Relaxed structures: P-43m Cu3VSe4(110) on Cmc21 BaMgF4(010)

1 cell of Cu3VSe4(110) on 2 of BaMgF4(010), with [001] along [001]; the film is strained by +4.8% and +3.9% in the plane and −3.1% along its normal. The learned potential PET-MAD placed the film on the substrate, for up to three pairs of terminations. DFT then relaxed up to 6 Å on each side of the interface, with the rest of the substrate held and the rest of the film rigid, and the same atoms of each slab alone.

The interface (12 Ba, 18 Cu, 48 F, 12 Mg, 24 Se and 6 V atoms), relaxed in r2SCAN+rVV10:
120
Lattice="0 5.7646 0 -8.217 0 0 0 0 57.6" pbc="T T F"
F -6.163 4.315 6.537
F -2.054 4.315 6.537
F -6.163 1.431 6.912
F -2.054 1.431 6.912
Ba -4.111 2.891 7.401
Ba -0.003 2.891 7.401
Mg -6.162 5.606 7.978
Mg -2.054 5.606 7.978
F -4.109 5.572 8.149
F 0 5.572 8.149
F -6.163 3.886 9.059
F -2.055 3.886 9.059
F -6.163 0.961 9.61
F -2.054 0.961 9.61
F -8.216 2.664 10.439
F -4.108 2.664 10.439
Mg -6.161 2.69 10.582
Mg -2.053 2.69 10.582
Ba -4.109 5.752 11.41
Ba 0 5.752 11.41
F -6.163 4.199 11.768
F -2.054 4.199 11.768
F -6.163 1.515 12.136
F -2.054 1.515 12.136
F -4.109 4.397 13.658
F 0 4.397 13.658
F -4.109 1.317 14.027
F 0 1.317 14.027
Ba -6.163 2.869 14.385
Ba -2.054 2.869 14.385
Mg -4.109 5.569 15.211
Mg 0 5.569 15.211
F -6.163 5.54 15.335
F -2.054 5.54 15.335
F -4.109 3.819 16.141
F 0 3.819 16.141
F -4.109 0.937 16.776
F 0 0.937 16.776
F -6.163 2.657 17.582
F -2.054 2.657 17.582
Mg -4.109 2.687 17.706
Mg 0 2.687 17.706
Ba -6.163 5.752 18.532
Ba -2.054 5.752 18.532
F -4.109 4.199 18.891
F 0 4.199 18.891
F -4.109 1.515 19.259
F 0 1.515 19.259
F -6.163 4.397 20.781
F -2.054 4.397 20.781
F -6.163 1.317 21.149
F -2.054 1.317 21.149
Ba -8.215 2.871 21.52
Ba -4.112 2.861 21.511
Mg -6.128 5.569 22.335
Mg -2.091 5.578 22.348
F -4.106 5.542 22.408
F -0.007 5.554 22.524
F -6.141 3.811 23.275
F -2.082 3.819 23.274
F -6.107 0.986 23.864
F -2.115 0.967 23.944
F -0.019 2.688 24.678
F -4.096 2.643 24.866
Mg -6.156 2.697 24.908
Mg -2.067 2.74 24.895
Ba -8.201 5.739 25.412
Ba -4.162 0.03 25.876
F -6.199 4.314 25.917
F -2.042 4.331 25.97
F -6.284 1.434 26.366
F -1.891 1.561 26.49
Cu -2.542 1.962 28.3
Se -4.367 3.362 28.376
Se -2.262 0.589 30.137
Se -6.064 0.61 30.154
V -4.218 1.968 30.225
Cu -4.193 4.864 30.267
Cu -6.249 2.008 32.08
Cu -2.126 2.026 32.072
Se -4.188 3.321 32.139
Se -0.079 3.326 32.075
Se -6.402 0.571 33.975
Se -1.994 0.566 33.973
V -0.087 1.942 33.975
Cu -0.092 4.831 33.974
Cu -6.248 2.02 35.874
Cu -2.135 2.018 35.872
Se -4.191 3.326 35.874
Se -0.084 3.328 35.873
Se -6.103 0.566 37.772
Se -2.293 0.571 37.774
V -4.196 1.942 37.773
Cu -4.201 4.831 37.773
Cu -6.244 2.018 39.671
Cu -2.139 2.02 39.673
Se -4.193 3.328 39.672
Se -0.082 3.326 39.673
Se -6.402 0.571 41.572
Se -1.994 0.566 41.571
V -0.087 1.942 41.572
Cu -0.092 4.831 41.572
Cu -6.248 2.02 43.471
Cu -2.135 2.018 43.47
Se -4.191 3.326 43.472
Se -0.084 3.328 43.471
Se -6.103 0.566 45.37
Se -2.293 0.571 45.371
V -4.196 1.942 45.371
Cu -4.201 4.831 45.371
Se -0.111 3.313 47.239
Cu -6.247 2.041 47.262
Cu -2.163 1.992 47.285
Se -4.196 3.328 47.271
Se -6.346 0.538 49.134
V -0.111 1.94 49.143
Cu -0.085 4.833 49.128
Se -1.952 0.606 49.224
Cu -6.32 2.276 50.633
Se -0.071 3.357 51.029

The strained slab of P-43m Cu3VSe4(110) alone (18 Cu, 24 Se and 6 V atoms), relaxed in r2SCAN+rVV10:
48
Lattice="0 5.7646 0 -8.217 0 0 0 0 35.84" pbc="T T F"
Se -4.2 3.402 6.564
Cu -2.304 2.174 6.84
Se -6.057 0.636 8.351
Se -2.245 0.575 8.473
V -4.216 1.986 8.451
Cu -4.198 4.864 8.475
Cu -6.271 2.001 10.3
Cu -2.164 2.063 10.347
Se -0.096 3.34 10.323
Se -4.23 3.344 10.367
Se -6.414 0.589 12.222
Se -2.006 0.583 12.22
V -0.099 1.96 12.222
Cu -0.104 4.848 12.222
Cu -6.259 2.037 14.121
Cu -2.147 2.035 14.119
Se -4.203 3.343 14.121
Se -0.096 3.345 14.12
Se -6.115 0.583 16.019
Se -2.305 0.589 16.021
V -4.207 1.96 16.021
Cu -4.213 4.848 16.02
Cu -6.256 2.035 17.918
Cu -2.151 2.037 17.92
Se -4.205 3.345 17.919
Se -0.094 3.343 17.92
Se -6.414 0.589 19.82
Se -2.006 0.583 19.818
V -0.099 1.96 19.819
Cu -0.104 4.848 19.819
Cu -6.259 2.037 21.719
Cu -2.147 2.035 21.717
Se -4.203 3.343 21.719
Se -0.096 3.345 21.718
Se -6.115 0.583 23.617
Se -2.305 0.589 23.618
V -4.207 1.96 23.618
Cu -4.213 4.848 23.618
Cu -2.175 2.009 25.532
Cu -6.259 2.059 25.509
Se -4.208 3.345 25.518
Se -0.123 3.33 25.486
Se -6.358 0.555 27.381
V -0.122 1.957 27.39
Cu -0.097 4.851 27.375
Se -1.964 0.624 27.471
Cu -6.332 2.293 28.88
Se -0.083 3.374 29.276
